Relaxed structures: amorphous Ga19Hf18Ti5Te58 oxide

A learned potential made each cell by melting and quenching, and DFT then relaxed it at 0 K.

A cell of the glass, with its volume free (Ga6Hf6O65Te20Ti2), relaxed in r2SCAN+rVV10:
99
Lattice="11.4826 0 0 0 11.4826 0 0 0 11.4826" pbc="T T T"
O 2.357 0.648 0.108
O 8.931 3.001 0.139
Ga 5.486 6.783 0.131
Ga 3.59 9.349 0.065
O 9.058 5.808 0.299
O 10.84 0.991 0.43
O 7.331 0.264 0.467
O 0.653 7.488 0.469
O 0.873 4.493 0.625
Hf 10.943 2.997 0.74
O 3.799 4.346 0.808
O 4.292 7.909 0.957
Te 7.742 4.532 1.11
O 5.967 3.08 1.169
Hf 10.256 7.166 1.347
Hf 1.007 0.039 1.449
O 6.206 5.799 1.547
O 2.384 9.825 1.518
Te 1.796 5.529 1.835
O 0.868 2.062 1.962
Te 7.991 11.254 2.15
Te 4.793 3.982 2.383
O 10.135 3.584 2.555
O 0.07 5.998 2.61
O 9.97 8.63 2.635
O 3.951 2.3 2.825
O 8.984 6.227 2.817
Te 4.338 0.078 2.874
Te 2.76 8.461 2.946
O 7.847 1.486 2.963
O 6.472 10.591 2.957
O 11.245 11.097 3.008
O 2.429 0.375 3.133
O 2.3 4.314 3.177
Ga 2.082 2.407 3.273
O 4.038 9.692 3.624
Ga 9.086 2.529 3.763
Ti 10.09 5.06 3.9
Ga 9.175 7.698 4.017
O 1.416 9.089 4.206
O 3.484 7.221 4.545
Te 6.114 7.815 4.468
O 8.587 4.121 4.591
Te 11.277 10.093 4.566
O 4.679 0.503 4.74
O 10.203 1.645 4.893
O 6.715 6.128 4.93
O 7.848 8.593 4.881
O 1.601 2.176 5.046
O 10.221 6.557 5.018
O 11.235 4.211 5.293
O 5.805 3.563 5.912
O 0.476 11.16 5.878
Te 3.228 0.232 6.035
Te 0.024 2.449 6.038
O 1.309 6.635 6.143
O 5.37 8.349 6.099
Te 2.868 7.585 6.346
Hf 7.438 4.883 6.417
Hf 11.039 5.884 6.948
O 3.552 1.777 6.977
O 9.24 5.136 7.157
O 10.496 7.927 7.223
O 3.702 6.229 7.326
O 4.261 10.615 7.269
Te 5.718 2.398 7.363
Te 9.453 9.401 7.454
O 7.572 3.092 7.637
O 0.673 4.169 7.675
Te 5.924 9.71 7.723
O 6.724 6.039 7.859
O 4.981 3.664 8.55
Ga 5.106 6.516 8.494
O 10.708 10.232 8.546
O 5.095 8.438 8.791
O 8.247 8.711 8.764
O 11.294 6.145 9.027
O 9.329 1.469 9.13
O 6.245 11.049 9.116
O 0.504 0.81 9.463
Te 0.991 4.633 9.49
Te 8.471 3.12 9.575
Te 2.569 1.123 9.807
O 2.379 2.97 9.897
O 6.798 2.257 10.035
Te 8.481 7.057 9.995
Te 10.382 0.099 10.155
O 11.097 3.549 10.211
O 4.722 5.804 10.187
O 2.458 8.901 10.182
Te 0.603 8.556 10.362
O 4.497 1.653 10.474
Hf 5.114 3.674 10.567
Ti 5.922 0.386 10.689
O 6.97 4.653 10.833
O 6.984 7.673 10.915
O 9.689 8.136 11.039
O 0.23 10.157 11.361
O 4.82 10.66 11.394

A cell of the glass, with its volume free (Ga6Hf6O65Te20Ti2), relaxed in r2SCAN+rVV10:
99
Lattice="11.363 0 0 0 11.363 0 0 0 11.363" pbc="T T T"
Te 8.393 3.624 0.148
O 2.541 0.847 0.222
Te 7.088 7.29 0.204
O 1.441 9.532 0.201
O 7.752 10.677 0.189
Hf 3.75 5.369 0.318
O 3.261 7.369 0.262
Te 11.129 8.576 0.277
O 5.35 0.445 0.541
O 1.787 4.929 0.532
O 5.673 8.604 0.57
Te 3.737 9.095 0.61
Ga 4.049 1.798 0.834
Te 0.136 5.579 1.004
O 7.153 2.54 1.067
O 7.281 6.125 1.672
O 0.427 7.317 1.768
O 7.979 8.482 1.791
Te 7.144 10.21 1.902
O 3.995 5.055 2.306
O 0.838 2.109 2.441
O 9.388 2.783 2.389
Te 0.305 0.322 2.507
O 4.138 2.191 2.646
O 0.247 4.975 2.841
O 8.661 10.931 2.759
O 1.943 11.015 3.134
Te 7.733 2.262 3.2
Ga 11.004 3.301 3.185
O 7.092 4.011 3.546
O 5.937 7.984 3.546
O 11.168 9.419 3.477
Hf 7.702 6.996 3.559
O 3.177 8.316 3.622
Te 4.257 3.8 3.659
O 10.695 0.452 4.193
O 9.209 5.45 4.228
Ga 9.55 10.038 4.155
O 4.909 10.407 4.227
Hf 1.6 9.332 4.286
O 8.829 8.338 4.353
O 2.573 3.692 4.514
Te 4.673 8.438 4.839
O 8.515 2.5 5.034
O 11.002 3.037 4.962
Te 10.766 6.489 4.967
O 4.406 6.336 5.087
Te 4.11 0.413 5.304
O 5.846 1.361 5.34
Ti 7.835 4.428 5.353
O 7.243 6.287 5.469
O 8.837 10.979 5.68
O 2.358 10.337 5.799
O 0.527 5.338 5.94
O 0.861 8.119 5.875
Hf 10.245 1.452 6.021
Hf 1.336 3.389 6.088
O 6.103 3.997 6.096
O 1.102 1.338 6.21
O 6.768 8.882 6.244
O 9.84 6.945 6.584
O 3.968 2.288 6.934
Te 4.165 5.796 6.871
Te 7.435 10.482 6.944
O 4.714 10.891 6.922
O 8.655 4.38 6.972
Te 5.834 2.41 7.109
Hf 7.951 7.299 7.155
Ga 1.445 11.138 7.236
O 3.117 7.407 7.319
O 11.041 2.893 7.454
O 10.879 11.177 7.517
O 5.678 6.513 7.746
Te 1.24 7.663 7.69
O 8.863 1.793 7.773
O 2.157 4.09 7.766
O 8.591 9.307 7.904
O 1.479 9.401 8.255
Te 9.527 3.445 8.449
O 5.149 3.9 8.525
O 2.518 0.309 8.696
Ga 4.351 11.021 8.755
O 7.866 6.427 8.903
Te 3.316 3.414 9.157
Ga 6.373 5.319 9.204
Te 9.99 10.865 9.204
O 6.146 10.465 9.327
O 4.946 1.321 9.438
O 3.351 5.243 9.668
O 10.535 9.149 9.715
O 7.398 3.809 9.846
O 0.11 0.24 10.168
O 3.57 9.881 10.225
Te 6.546 0.653 10.409
Ti 1.876 11.119 10.392
O 9.467 2.373 10.653
O 0.083 7.004 10.674
O 5.728 6.018 10.879
O 4.178 3.394 11.31

A cell of the glass, with its volume free (Ga8Hf6O66Te20Ti), relaxed in r2SCAN+rVV10:
101
Lattice="11.345 0 0 0 11.345 0 0 0 11.345" pbc="T T T"
O 2.393 5.892 0.026
Te 6.355 6.19 0.216
O 6.256 8.255 0.34
O 8.948 8.038 0.501
O 7.118 1.421 0.583
Te 7.707 9.521 0.588
Te 4.045 9.983 0.577
O 9.565 4.536 0.73
Te 3.609 4.564 0.935
O 11.234 6.659 0.938
O 4.695 2.187 0.954
O 2.821 11.334 1.011
O 4.738 6.371 1.257
Hf 8.491 2.74 1.354
Hf 1.811 7.482 1.394
O 5.504 10.613 1.633
Te 0.071 0.32 1.831
Ga 3.259 1.534 1.94
O 3.356 8.789 1.898
Ga 5.959 1.089 2.028
O 10.111 1.631 1.995
O 10.067 10.238 1.988
Te 10.947 4.806 2.082
O 6.843 3.893 2.153
O 1.65 2.206 2.428
O 0.731 8.603 2.648
O 2.124 6.012 2.7
Te 10.24 8.505 2.91
O 7.569 1.485 3.031
O 9.576 3.853 3.125
O 4.541 1.192 3.299
O 7.812 6.239 3.328
O 10.599 6.11 3.443
O 0.559 0.164 3.646
Te 6.438 5.005 3.594
Te 4.802 8.486 3.924
Ga 1.182 1.931 4.246
Ga 9.188 5.236 4.479
Ga 2.24 5.909 4.508
O 9.118 11.179 4.546
O 3.363 7.567 4.659
O 10.355 9.012 4.713
Te 8.219 1.511 4.845
O 1.845 3.841 4.771
O 7.537 4.248 4.943
O 4.516 10.044 4.929
O 5.9 7.493 5.182
Hf 4.624 0.693 5.269
O 2.712 1.542 5.325
O 6.635 0.702 5.439
O 11.034 1.915 5.367
O 3.643 5.229 5.621
O 4.88 2.882 5.7
O 0.971 6.552 5.696
O 9.222 6.717 5.851
Te 10.498 10.921 5.904
O 10.286 4.483 5.975
Te 8.359 8.404 6.058
Te 3.083 3.368 6.196
Ga 4.774 6.52 6.292
O 9.244 0.679 6.923
Te 11.114 5.916 6.938
Ga 11.074 2.797 6.993
O 9.65 9.433 7.034
O 6.053 5.39 7.112
O 4.337 0.535 7.307
Te 6.599 3.521 7.309
O 0.885 1.355 7.638
O 4.274 7.666 7.607
O 0.807 4.353 7.657
O 7.55 7.892 7.669
O 8.002 4.537 8.278
O 9.776 2.726 8.363
Ga 7.297 6.29 8.49
Te 4.975 10.739 8.635
O 5.392 3.274 8.699
O 3.257 5.306 8.775
O 1.708 7.316 8.849
O 7.352 1.618 8.991
O 3.311 9.973 9.066
Te 9.116 1.016 9.177
Te 3.64 7.081 9.259
Te 1.058 9.163 9.338
Te 1.653 1.255 9.355
Hf 1.547 4.63 9.748
O 5.89 6.509 9.716
O 10.719 8.353 9.777
O 0.673 2.781 9.856
Hf 9.274 4.104 9.929
O 8.631 6.208 9.925
O 4.928 0.629 10.05
O 11.005 5.331 9.988
O 0.507 11.266 10.027
O 7.813 10.216 10.255
Hf 5.916 2.474 10.55
O 9.457 2.163 10.777
Ti 10.073 7.01 10.785
O 7.518 3.741 10.891
O 2.716 3.466 10.983
O 5.138 4.472 11.119
O 1.716 8.835 11.076

A cell of the glass, with its volume free (Ga6Hf7O67Te20Ti2), relaxed in r2SCAN+rVV10:
102
Lattice="11.56 0 0 0 11.56 0 0 0 11.56" pbc="T T T"
O 1.466 7.004 0.241
Hf 3.531 7.953 0.223
O 8.13 6.349 0.543
O 5.303 8.992 0.607
Te 9.523 9.611 0.571
Te 0.219 5.472 0.707
O 6.849 1.621 0.811
Te 8.161 4.513 0.784
Ga 3.913 4.758 0.755
O 5.481 3.907 1.133
O 10.013 4.275 1.235
O 3.822 6.393 1.643
Te 5.219 2.063 1.685
Te 6.365 10.135 1.96
O 5.036 11.43 2.087
O 2.787 8.558 2.215
O 0.29 2.97 2.268
O 2.851 4.003 2.292
Te 2.054 2.317 2.373
O 11.357 6.036 2.465
Te 2.58 6.891 3.096
O 7.74 11.324 3.185
Te 8.117 1.584 3.255
O 6.365 2.309 3.295
O 8.563 4.201 3.331
Hf 10.778 4.266 3.502
O 6.01 9.121 3.466
O 7.974 6.71 3.978
O 2.108 2.001 4.218
O 4.069 6.83 4.296
O 0.824 4.55 4.608
O 10.617 2.467 4.652
Te 0.759 9.65 4.778
Te 7.872 5.079 4.856
O 1.568 7.965 4.855
Te 7.825 8.591 4.921
O 8.126 1.792 5.156
O 9.725 5.005 5.373
Te 3.843 0.334 5.473
Te 4.412 8.365 5.476
O 6.241 7.814 5.734
O 2.074 10.536 5.736
Hf 1.601 3.22 5.812
O 7.49 10.348 5.827
O 5.193 1.729 5.881
Te 9.908 1.56 6.14
O 3.453 3.893 6.096
O 11.007 9.529 6.118
O 8.68 7.833 6.447
O 2.755 1.298 6.709
O 4.659 10.733 6.699
O 0.28 1.805 6.753
O 11.209 6.57 6.866
O 3.849 7.57 7.018
O 6.346 3.953 7.104
Ga 10.353 4.831 7.187
Ga 10.297 8.192 7.215
Te 4.709 2.979 7.282
O 9.362 3.001 7.318
O 0.676 4.331 7.396
Te 1.508 6.448 7.383
Te 6.895 11.049 7.453
Ga 1.302 0.939 7.99
O 1.164 8.218 8.164
O 8.756 11.044 8.165
O 8.91 5.355 8.276
O 6.475 9.426 8.255
O 3.481 4.804 8.687
O 6.25 1.958 8.811
Hf 7.703 3.549 8.772
Te 2.931 9.782 8.839
O 1.337 10.885 8.756
O 10.161 7.876 9.042
O 2.23 2.227 9.065
Te 5.116 6.004 9.155
O 1.21 5.994 9.274
O 10.954 1.066 9.453
Ti 1.982 4.105 9.53
Ga 9.195 0.363 9.679
O 6.153 4.527 9.712
O 6.875 7.125 9.717
O 3.781 11.193 9.813
O 4.45 8.427 9.886
Hf 8.799 6.59 10.014
O 8.286 1.949 10.066
Hf 0.443 7.877 10.136
O 0.131 3.61 10.203
Hf 6.319 9.047 10.222
Ga 3.011 1.179 10.437
O 6.695 11.082 10.369
Ti 6.395 1.259 10.489
O 8.656 4.482 10.474
O 2.163 9.029 10.494
O 4.367 6.167 10.92
O 8.368 8.737 10.923
Te 11.283 2.013 11.073
O 2.649 4.031 11.146
O 10.644 6.523 11.129
O 4.609 1.731 11.188
O 11.142 9.317 11.303
O 1.434 1.254 11.467
O 9.347 11.341 11.465

A cell of the glass, with its volume free (Ga6Hf6O65Te20Ti2), relaxed in r2SCAN+rVV10:
99
Lattice="11.2494 0 0 0 11.2494 0 0 0 11.2494" pbc="T T T"
Te 5.344 11.176 0.025
O 8.506 0.853 0.116
O 2.736 7.538 0.053
Ga 4.075 3.193 0.239
Te 1.015 3.335 0.241
O 2.926 4.643 0.61
O 8.098 6.729 0.558
O 5.565 6.586 0.669
O 4.024 10.015 0.736
O 4.848 1.54 0.835
Ga 3.628 6.282 1.07
Te 6.83 8.064 1.078
Ti 10.128 6.428 1.179
Ga 2.279 10.074 1.298
Hf 7.079 5.003 1.419
O 5.251 3.985 1.633
O 10.245 10.993 1.586
O 0.567 5.767 1.724
O 6.603 10.708 1.797
O 9.155 5.007 1.868
O 9.657 2.445 1.96
Te 8.749 0.821 2.063
O 1.151 3.059 2.109
O 10.217 7.841 2.233
O 1.519 8.766 2.324
O 2.156 0.168 2.643
O 3.235 6.478 2.829
O 7.264 3.582 2.995
O 6.738 6.309 3.046
O 5.049 8.873 3.069
Te 5.539 2.73 3.21
Te 1.417 4.992 3.224
Ga 9.387 3.781 3.304
Te 0.579 0.61 3.542
Ti 0.29 8.348 3.527
Te 5.931 10.428 3.738
O 10.989 4.468 4
Ga 3.84 7.763 3.978
O 7.768 9.955 4.084
O 0.019 10.146 4.167
O 4.792 4.009 4.368
O 0.828 6.61 4.371
O 9.354 2.337 4.612
O 8.726 5.293 4.556
O 6.631 1.746 4.739
Te 6.76 5.907 4.875
O 10.064 7.911 4.909
O 2.493 8.459 5.054
O 1.522 1.002 5.177
O 5.057 6.963 5.168
Ga 8.675 8.966 5.375
Te 3.199 11.208 5.546
Hf 10.36 5.945 5.572
O 5.398 9.822 5.588
O 7.423 7.584 5.671
Te 7.94 2.604 5.804
Te 3.269 3.598 5.884
O 4.104 1.528 5.993
O 2.796 5.465 6.035
O 0.221 4.374 6.409
Hf 2.102 7.178 6.599
Hf 5.65 8.249 6.789
O 8.254 1.093 6.856
O 4.708 4.02 7.047
O 0.116 7.047 7.138
O 9.064 9.743 7.072
O 8.984 5.354 7.177
O 2.623 10.723 7.238
Te 10.119 0.265 7.333
O 3.788 8.052 7.401
O 2.207 2.954 7.647
O 10.568 2.237 7.89
O 6.394 6.541 7.909
Te 0.516 3.675 8.078
O 6.43 9.459 8.138
Te 5.343 2.711 8.438
O 7.058 3.675 8.355
Te 7.877 5.712 8.621
O 2.14 6.746 8.747
O 8.944 7.604 8.665
O 0.144 10.808 8.729
O 9.082 0.162 9.041
Hf 8.112 9.497 9.027
Te 2.304 0.003 9.191
Te 10.844 7.811 9.268
O 2.333 9.325 9.339
O 4.17 0.201 9.628
Te 3.473 7.801 9.555
O 6.611 1.543 9.708
O 4.77 3.764 9.849
Te 8.234 2.396 10.04
O 9.87 9.211 10.384
O 10.58 6.43 10.528
O 6.969 8.864 10.648
Hf 10.596 11.185 10.736
O 11.078 1.891 10.81
O 2.466 2.27 10.968
O 1.266 10.738 11.145
O 7.546 3.659 11.234

A cell of the glass, with its volume free (Ga8Hf6O66Te20Ti), relaxed in r2SCAN+rVV10:
101
Lattice="11.3193 0 0 0 11.3193 0 0 0 11.3193" pbc="T T T"
O 4.054 0.365 0.049
Ga 9.655 4.941 0.102
O 8.677 6.527 0.056
O 1.445 8.656 0.056
O 3.68 3.044 0.387
O 10.206 3.172 0.403
O 9.706 10.966 0.564
Te 1.3 3.814 0.674
Te 5.008 8.004 0.91
Te 9.345 9.185 0.955
O 5.915 4.457 1.257
O 7.568 9.567 1.305
O 2.405 5.187 1.371
O 2.542 10.424 1.542
O 3.247 7.687 1.59
Ga 1.142 0.413 1.841
O 5.128 9.784 1.79
O 8.754 4.581 1.887
Ti 4.219 11.308 1.857
O 11.026 1.528 1.965
Te 4.535 3.397 2.008
Ga 1.632 8.765 2.058
O 5.262 1.628 2.174
O 0.447 7.19 2.236
Hf 9.773 2.916 2.539
O 8.308 1.484 2.552
Ga 7.124 5.012 2.561
O 0.301 10.183 2.62
O 0.159 4.297 2.678
O 2.391 1.584 2.787
Te 7.541 11.124 3.011
O 9.141 10.14 3.265
O 6.889 6.675 3.366
Te 0.875 5.876 3.556
O 6.441 3.775 3.801
O 2.098 8.53 3.9
O 4.025 10.897 3.85
Te 1.683 2.106 4.515
Te 10.939 10.164 4.45
O 9.531 3.174 4.571
O 2.268 3.94 4.604
O 4.689 7.95 4.56
O 10.634 5.951 4.663
O 10.41 0.604 4.849
O 7.546 0.373 4.922
Te 3.139 9.695 4.919
O 1.465 10.889 4.957
Te 6.261 7.174 5.079
O 7.333 8.829 5.097
Te 5.769 2.71 5.222
Ga 8.836 1.661 5.469
O 3.135 1.831 5.649
Ga 10.043 4.564 5.735
O 4.949 4.204 6.03
O 7.34 2.738 6.204
Ga 3.127 4.12 6.312
Te 7.433 10.032 6.631
O 11.31 3.629 6.701
O 2.484 5.851 6.659
O 8.722 5.069 6.947
O 5.588 10.151 6.913
O 10.675 10.245 6.994
O 0.565 7.789 7.242
O 9.332 1.496 7.26
Te 3.358 0.382 7.599
Te 2.607 7.461 7.586
Te 11.067 0.939 7.667
O 2.308 3.277 7.776
O 4.668 1.659 7.872
O 7.333 8.571 7.871
O 4.63 7.379 8.225
Te 8.003 4.052 8.392
Te 11.14 9.079 8.439
Te 0.723 4.107 8.471
O 1.489 9.819 8.834
O 3.889 10.311 8.834
O 4.461 4.397 8.893
O 6.96 5.547 9.027
Hf 5.571 9.201 8.97
O 11.214 2.444 9.111
O 10.578 0.028 9.243
O 2.512 1.026 9.194
O 2.064 6.769 9.255
Ga 5.116 5.986 9.409
O 9.396 4.629 9.521
O 6.644 10.859 9.48
Hf 3.899 2.73 9.637
Te 8.318 7.273 9.654
O 5.873 2.3 10.143
O 1.995 3.823 10.148
O 6.542 7.746 10.175
O 8.474 1.589 10.312
O 8.97 8.967 10.379
Hf 2.553 10.504 10.608
O 4.349 9.02 10.742
Te 6.827 0.855 10.825
Hf 10.429 1.234 10.96
O 4.204 6.437 10.97
O 1.054 0.471 11.27
O 0.276 5.379 11.311
Hf 2.164 6.749 11.281
